LiMnZrS4 (Imma)

This crystal was built from CuMnZrS4 (Imma; itself a constructed crystal) by replacing Cu by Li.

Method
VASP relaxed the cell in r2SCAN, with PBE PAW potentials (Li_sv, S, Mn_pv, Zr_sv), a 520 eV cutoff, Gaussian smearing of 0.1 eV. A copy was also relaxed with PBEsol (Quantum ESPRESSO) and the machine-learned potential PET-OMat-S.

Computing times, on virtual CPUs of a shared Intel Xeon server
Method | k-points | One run
r2SCAN (VASP) | 6×6×6 | not given
PBEsol (Quantum ESPRESSO) | 6×6×6 | 5.6 min on 16 CPUs
HSE06 (VASP) | 3×3×3 | not given
PET-OMat-S | n/a | under 1 s on 1 CPU
PBEsol+DMFT (w2dynamics) | 6×6×6 | not given
One run is the wall time to compute the 14-atom cell from scratch, at fixed geometry with those k-points, plus any analysis of its bands, orbitals and charges, which differs between methods. DMFT's k-points and times are for primitive cells, which can have fewer atoms, and one run covers its bands and all the iterations of its loop.

The formation energy's elemental references include antiferromagnetic fcc Mn and the S8 molecule. The spins were started parallel, and another order may lie lower.

Structure
The crystal is orthorhombic (Imma). Its primitive cell in extended XYZ format, in Å:
14
Lattice="-3.7633 3.6955 5.0603 3.7633 -3.6955 5.0603 3.7633 3.6955 -5.0603" pbc="T T T"
S 0 0.084 2.436
S 3.763 3.612 2.624
S 0 3.612 2.436
S 3.763 0.084 2.624
S 1.684 1.848 0.007
S 2.079 1.848 5.054
S 2.079 -1.848 5.067
S 1.684 5.543 -0.007
Mn 0 0 0
Mn 0 3.696 0
Li 0 1.848 6.243
Li 3.763 1.848 -1.183
Zr 1.882 1.848 2.53
Zr -1.882 1.848 2.53

Li has 4 S at 2.40 to 2.41 Å; Zr has 6 S at 2.53 to 2.58 Å; Mn has 6 S at 2.44 to 2.50 Å.

Properties
Property | r2SCAN | PBEsol | PET-OMat-S
Formation energy (eV/atom) | −1.432 | −1.172 | −1.168
Spin moment per atom (μB) | 0.57 | 0.53 | n/a
Volume per atom (Å³) | 20.11 | 19.05 | 20.46
Bulk modulus (GPa) | n/a | n/a | 50

It has no band gap in r2SCAN. Dynamical mean-field theory (PBEsol+DMFT in w2dynamics; U = 6 eV and J = 0.76 eV on Mn d; a static U of 3 eV on S p) describes the paramagnet at 600 K. Such results depend on U and J, and some true Mott insulators stay metals. The paramagnet is a bad metal, in which d electrons of Mn scatter too strongly to form quasiparticles, so it has no mass enhancement. It has unscreened d moments of up to 4.0 μB.

Stability
At 0 K, PET-OMat-S finds no imaginary vibration at the zone centre.